Relaxed structures: R-3m KLuS2(10-14) on P63/mmc WSe2(0001)

3 cells of KLuS2(10-14) on 11 of WSe2(0001), with [20-2-1] along [5-4-10]; the film is strained by +4.2% and −1.3% in the plane and −0.4% along its normal. The learned potential PET-MAD placed the film on the substrate, for up to three pairs of terminations. DFT then relaxed up to 6 Å on each side of the interface, with the rest of the substrate held and the rest of the film rigid, and the same atoms of each slab alone.

The interface (21 K, 21 Lu, 42 S, 88 Se and 44 W atoms), relaxed in r2SCAN+rVV10:
216
Lattice="-1.6497 8.5719 0 -11.5476 -2.8573 0 0 0 57.6" pbc="T T F"
Se -9.892 -1.912 6.87
Se -11.541 0.946 6.87
Se -8.242 0.946 6.87
Se -4.943 0.946 6.87
Se -1.643 0.946 6.87
Se -9.892 3.803 6.87
Se -6.592 3.803 6.87
Se -3.293 3.803 6.87
Se -8.242 6.66 6.87
Se -4.943 6.66 6.87
Se -1.643 6.66 6.87
W -11.544 -0.959 8.533
W -8.245 -0.959 8.533
W -4.945 -0.959 8.533
W -9.894 1.898 8.533
W -6.595 1.898 8.533
W -3.296 1.898 8.533
W -11.544 4.755 8.533
W -8.245 4.755 8.533
W -4.945 4.755 8.533
W -1.646 4.755 8.533
W -3.296 7.613 8.533
Se -9.894 -1.912 10.194
Se -11.544 0.945 10.194
Se -8.245 0.945 10.194
Se -4.945 0.945 10.194
Se -1.646 0.945 10.194
Se -9.894 3.803 10.194
Se -6.595 3.802 10.194
Se -3.296 3.802 10.194
Se -8.245 6.66 10.194
Se -4.945 6.66 10.194
Se -1.646 6.66 10.194
Se -11.548 -0.952 13.51
Se -8.248 -0.952 13.51
Se -4.949 -0.952 13.51
Se -9.898 1.905 13.51
Se -6.599 1.905 13.51
Se -3.299 1.905 13.51
Se -11.548 4.762 13.51
Se -8.248 4.762 13.51
Se -4.949 4.762 13.51
Se -1.65 4.762 13.51
Se -3.299 7.619 13.51
W -9.898 -1.905 15.176
W -11.548 0.952 15.176
W -8.248 0.952 15.176
W -4.949 0.952 15.176
W -1.65 0.952 15.176
W -9.898 3.81 15.176
W -6.599 3.81 15.176
W -3.299 3.81 15.176
W -8.248 6.667 15.176
W -4.949 6.667 15.176
W -1.65 6.667 15.176
Se -11.548 -0.952 16.842
Se -8.248 -0.952 16.842
Se -4.949 -0.952 16.842
Se -9.898 1.905 16.842
Se -6.599 1.905 16.842
Se -3.299 1.905 16.842
Se -11.548 4.762 16.842
Se -8.248 4.762 16.842
Se -4.949 4.762 16.842
Se -1.65 4.762 16.842
Se -3.299 7.619 16.842
Se -9.898 -1.905 20.051
Se -11.548 0.952 20.051
Se -8.248 0.952 20.051
Se -4.949 0.952 20.051
Se -1.65 0.952 20.051
Se -9.898 3.81 20.051
Se -6.599 3.81 20.051
Se -3.299 3.81 20.051
Se -8.248 6.667 20.051
Se -4.949 6.667 20.051
Se -1.65 6.667 20.051
W -11.548 -0.952 21.717
W -8.248 -0.952 21.717
W -4.949 -0.952 21.717
W -9.898 1.905 21.717
W -6.599 1.905 21.717
W -3.299 1.905 21.717
W -11.548 4.762 21.717
W -8.248 4.762 21.717
W -4.949 4.762 21.717
W -1.65 4.762 21.717
W -3.299 7.619 21.717
Se -9.898 -1.905 23.384
Se -11.548 0.952 23.384
Se -8.248 0.952 23.384
Se -4.949 0.952 23.384
Se -1.65 0.952 23.384
Se -9.898 3.81 23.384
Se -6.599 3.81 23.384
Se -3.299 3.81 23.384
Se -8.248 6.667 23.384
Se -4.949 6.667 23.384
Se -1.65 6.667 23.384
Se -4.988 -0.945 26.637
Se -6.642 1.912 26.646
Se -3.333 1.913 26.632
Se -8.293 4.772 26.647
Se -4.986 4.773 26.632
Se -1.675 4.776 26.646
Se -3.334 7.634 26.637
Se -11.573 -0.939 26.651
Se -8.281 -0.943 26.659
Se -9.93 1.919 26.663
Se -11.586 4.776 26.654
W -9.932 -1.896 28.325
W -11.582 0.961 28.32
W -8.28 0.96 28.325
W -4.983 0.961 28.302
W -1.686 0.967 28.305
W -9.94 3.828 28.326
W -6.636 3.824 28.304
W -3.336 3.818 28.293
W -8.277 6.671 28.317
W -4.985 6.679 28.3
W -1.696 6.683 28.314
Se -8.269 -0.951 29.991
Se -11.587 -0.947 29.988
Se -4.972 -0.937 29.974
Se -9.931 1.921 29.991
Se -6.62 1.921 29.973
Se -3.338 1.915 29.967
Se -11.604 4.773 29.99
Se -8.278 4.768 29.986
Se -4.98 4.772 29.961
Se -1.698 4.773 29.972
Se -3.351 7.642 29.973
K -11.74 1.556 33.108
K -7.91 2.524 33.131
K -4.035 3.482 33.106
S -10.207 4.656 33.205
S -6.385 5.615 33.158
S -2.513 6.537 33.213
S -9.393 -0.452 33.52
S -5.526 0.508 33.511
S -1.678 1.438 33.506
Lu -12.537 5.823 33.561
Lu -8.7 6.802 33.553
Lu -4.838 7.736 33.553
S -10.907 -2.628 36.119
S -7.056 -1.67 36.113
S -3.21 -0.725 36.112
Lu -9.4 -0.332 36.199
Lu -5.548 0.623 36.193
Lu -1.7 1.571 36.194
K -10.234 3.867 36.196
K -6.384 4.821 36.175
K -2.531 5.774 36.202
S -11.728 0.949 36.361
S -7.877 1.904 36.362
S -4.026 2.857 36.359
S -9.393 -0.367 38.891
S -5.543 0.585 38.891
S -1.694 1.538 38.891
Lu -11.718 0.952 39.073
Lu -7.869 1.905 39.073
Lu -4.019 2.857 39.073
K -12.543 5.239 39.073
K -8.694 6.191 39.073
K -4.844 7.144 39.073
S -10.194 3.225 39.255
S -6.345 4.177 39.255
S -2.496 5.13 39.255
S -11.665 0.964 41.765
S -7.816 1.917 41.765
S -3.967 2.869 41.765
K -9.316 -1.049 41.947
K -5.467 -0.097 41.947
K -1.618 0.856 41.947
Lu -10.141 3.236 41.947
Lu -6.292 4.189 41.947
Lu -2.443 5.141 41.947
S -12.467 4.556 42.129
S -8.618 5.509 42.129
S -4.768 6.461 42.129
S -10.088 3.248 44.639
S -6.239 4.2 44.639
S -2.39 5.153 44.639
K -11.589 0.282 44.821
K -7.74 1.235 44.821
K -3.89 2.187 44.821
Lu -12.414 4.568 44.821
Lu -8.564 5.52 44.821
Lu -4.715 6.473 44.821
S -9.24 -1.731 45.002
S -5.391 -0.779 45.002
S -1.542 0.173 45.002
S -12.41 4.559 47.538
S -8.561 5.512 47.538
S -4.711 6.464 47.538
Lu -9.238 -1.762 47.709
Lu -5.388 -0.809 47.709
Lu -1.539 0.143 47.709
K -10.072 2.596 47.711
K -6.223 3.549 47.711
K -2.374 4.501 47.711
S -11.583 -0.402 47.763
S -7.733 0.551 47.763
S -3.884 1.503 47.763
Lu -11.594 -0.271 50.332
Lu -7.745 0.681 50.332
Lu -3.895 1.634 50.332
S -9.26 -1.635 50.391
S -5.411 -0.683 50.391
S -1.562 0.27 50.391
S -10.057 1.857 50.739
S -6.207 2.81 50.739
S -2.358 3.762 50.739
K -12.406 3.934 50.739
K -8.557 4.886 50.739
K -4.707 5.839 50.739

The strained slab of R-3m KLuS2(10-14) alone (21 K, 21 Lu and 42 S atoms), relaxed in r2SCAN+rVV10:
84
Lattice="-1.6497 8.5719 0 -11.5476 -2.8573 0 0 0 30.72" pbc="T T F"
K -11.744 1.578 6.548
K -7.894 2.532 6.549
K -4.043 3.487 6.548
S -10.24 4.636 6.574
S -6.39 5.588 6.574
S -2.541 6.54 6.575
S -9.387 -0.471 6.924
S -5.538 0.481 6.924
S -1.689 1.434 6.923
Lu -12.552 5.806 6.987
Lu -8.703 6.758 6.987
Lu -4.854 7.711 6.987
S -10.914 -2.641 9.541
S -7.065 -1.689 9.541
S -3.216 -0.736 9.541
Lu -9.405 -0.341 9.611
Lu -5.557 0.612 9.611
Lu -1.707 1.564 9.611
K -10.234 3.861 9.604
K -6.379 4.82 9.605
K -2.531 5.773 9.607
S -11.732 0.942 9.776
S -7.883 1.895 9.776
S -4.033 2.847 9.776
S -9.401 -0.371 12.309
S -5.552 0.581 12.309
S -1.703 1.534 12.309
Lu -11.726 0.949 12.491
Lu -7.877 1.901 12.491
Lu -4.028 2.854 12.491
K -12.551 5.235 12.491
K -8.702 6.187 12.491
K -4.853 7.14 12.491
S -10.203 3.221 12.672
S -6.354 4.174 12.672
S -2.504 5.126 12.672
S -11.674 0.96 15.182
S -7.824 1.913 15.182
S -3.975 2.865 15.182
K -9.325 -1.053 15.365
K -5.476 -0.101 15.365
K -1.626 0.852 15.365
Lu -10.15 3.233 15.365
Lu -6.3 4.185 15.365
Lu -2.451 5.138 15.365
S -12.475 4.553 15.546
S -8.626 5.505 15.546
S -4.777 6.457 15.546
S -10.097 3.244 18.056
S -6.248 4.197 18.056
S -2.398 5.149 18.056
K -11.597 0.278 18.238
K -7.748 1.231 18.238
K -3.899 2.183 18.238
Lu -12.422 4.564 18.239
Lu -8.573 5.517 18.239
Lu -4.724 6.469 18.239
S -9.249 -1.735 18.42
S -5.4 -0.783 18.42
S -1.55 0.17 18.42
S -12.418 4.556 20.955
S -8.569 5.508 20.955
S -4.72 6.46 20.955
Lu -9.246 -1.765 21.127
Lu -5.397 -0.813 21.127
Lu -1.548 0.139 21.127
K -10.081 2.593 21.128
K -6.231 3.545 21.128
K -2.382 4.497 21.128
S -11.591 -0.406 21.181
S -7.742 0.547 21.181
S -3.893 1.499 21.181
Lu -11.602 -0.275 23.75
Lu -7.753 0.678 23.75
Lu -3.904 1.63 23.75
S -9.269 -1.639 23.808
S -5.42 -0.687 23.808
S -1.57 0.266 23.808
S -10.065 1.853 24.156
S -6.216 2.806 24.156
S -2.367 3.758 24.156
K -12.414 3.93 24.156
K -8.565 4.883 24.156
K -4.716 5.835 24.156
